Relaxed surfaces of CaMn2Bi2 (P21/m)

Miller indices refer to the conventional cell with roughly a = 7.6 Å, b = 4.2 Å, c = 7.8 Å, beta = 95.5°. A slab's termination, or an adsorbate's site, needn't be the most stable one. Unless it was free, the lattice is the bulk crystal's, which may come from another functional.

A (10-1) slab (8 Bi, 4 Ca and 8 Mn atoms), relaxed in r2SCAN+rVV10:
20
Lattice="4.3609 0 0 0 10.5633 0 0 0 24.6465" pbc="T T F"
Bi 1.09 5.935 7.457
Mn 3.271 3.674 8.064
Bi 1.09 1.816 8.26
Ca 1.09 9.113 8.414
Mn 3.271 6.336 9.265
Mn 1.09 4.248 9.701
Bi 3.271 8.782 10.624
Ca 3.271 1.453 10.735
Mn 1.09 6.92 11.171
Bi 3.271 4.654 11.488
Bi 1.09 0.867 13.158
Mn 3.271 9.164 13.475
Ca 1.09 4.067 13.912
Bi 1.09 7.301 14.023
Mn 3.271 1.274 14.945
Mn 1.09 9.748 15.381
Ca 3.271 6.971 16.232
Bi 3.271 3.705 16.386
Mn 1.09 1.846 16.583
Bi 3.271 10.15 17.189

A (10-2) slab (12 Bi, 6 Ca and 12 Mn atoms), relaxed in r2SCAN+rVV10:
30
Lattice="4.3609 0 0 0 16.5933 0 0 0 26.7125" pbc="T T F"
Bi 1.09 2.137 7.542
Mn 3.271 3.951 7.907
Bi 1.09 6.292 8.056
Mn 1.09 3.983 9.642
Ca 3.271 1.067 9.661
Mn 3.271 6.08 9.899
Ca 1.09 8.919 10.019
Bi 1.09 12.004 11.037
Bi 3.271 3.774 11.472
Mn 3.271 13.744 11.542
Bi 1.09 16.114 11.666
Mn 1.09 5.975 11.916
Bi 3.271 7.904 12.003
Mn 1.09 13.775 13.223
Ca 3.271 10.843 13.273
Ca 1.09 2.369 13.439
Mn 3.271 16.032 13.485
Bi 1.09 5.307 14.708
Mn 3.271 7.237 14.795
Bi 3.271 13.694 15.044
Bi 1.09 9.438 15.239
Mn 1.09 16.059 15.169
Bi 3.271 1.207 15.674
Ca 3.271 4.292 16.692
Mn 1.09 7.132 16.812
Ca 1.09 12.145 17.048
Mn 3.271 9.229 17.068
Bi 3.271 6.92 18.654
Mn 1.09 9.262 18.803
Bi 3.271 11.076 19.168

A (11-1) slab (24 Bi, 12 Ca and 24 Mn atoms), relaxed in r2SCAN+rVV10 with the first 20 atoms held:
60
Lattice="8.7312 0 0 -2.6304 8.6234 0 0 0 35.2848" pbc="T T F"
Mn 0.447 3.993 14.409
Mn -1.518 6.265 14.91
Bi 5.257 8.214 15.56
Bi 6.6 3.664 15.684
Ca 4.919 0.912 15.852
Ca 3.831 5.252 15.983
Bi 2.15 2.5 16.151
Bi 0.863 6.573 16.275
Mn -1.094 8.522 16.926
Mn -0.428 2.171 17.426
Mn 7 5.534 17.858
Mn 5.035 7.806 18.359
Bi 5.709 1.132 19.009
Bi 4.422 5.205 19.134
Ca 2.741 2.453 19.302
Ca 1.652 6.793 19.432
Bi -0.028 4.041 19.601
Bi -1.315 8.114 19.725
Mn 8.09 1.44 20.375
Mn 6.125 3.712 20.876
Mn 2.931 3.251 8.483
Bi 0.926 5.129 8.628
Bi 2.374 0.641 8.696
Bi 5.507 3.87 9.108
Ca -1.889 6.637 9.068
Bi 4.01 8.003 9.084
Ca -0.464 2.159 9.187
Mn 4.843 1.319 9.755
Mn 3.352 5.486 10.036
Mn 1.358 7.484 10.453
Mn 2.452 2.418 11.149
Mn 0.656 4.674 11.418
Bi -1.25 6.678 12.16
Ca 4.496 7.954 12.321
Bi -0.046 2.105 12.35
Ca 5.975 3.749 12.441
Bi 4.362 0.917 12.67
Bi 3.032 4.976 12.836
Mn 1.122 6.935 13.487
Mn 1.757 0.62 13.978
Mn 4.815 7.085 21.307
Mn 5.45 0.77 21.797
Bi 3.54 2.729 22.449
Bi 2.21 6.788 22.615
Ca 0.597 3.956 22.844
Bi 6.618 5.6 22.935
Ca -0.555 8.374 22.964
Bi 7.821 1.027 23.125
Mn 5.916 3.031 23.867
Mn 4.12 5.287 24.135
Mn 5.214 0.22 24.832
Mn 3.22 2.219 25.249
Mn 1.729 6.386 25.53
Ca 7.036 5.546 26.098
Ca -0.27 1.068 26.217
Bi 1.065 3.835 26.178
Bi -0.069 8.325 26.201
Bi 4.198 7.064 26.589
Bi 5.646 2.575 26.657
Mn 3.641 4.453 26.802
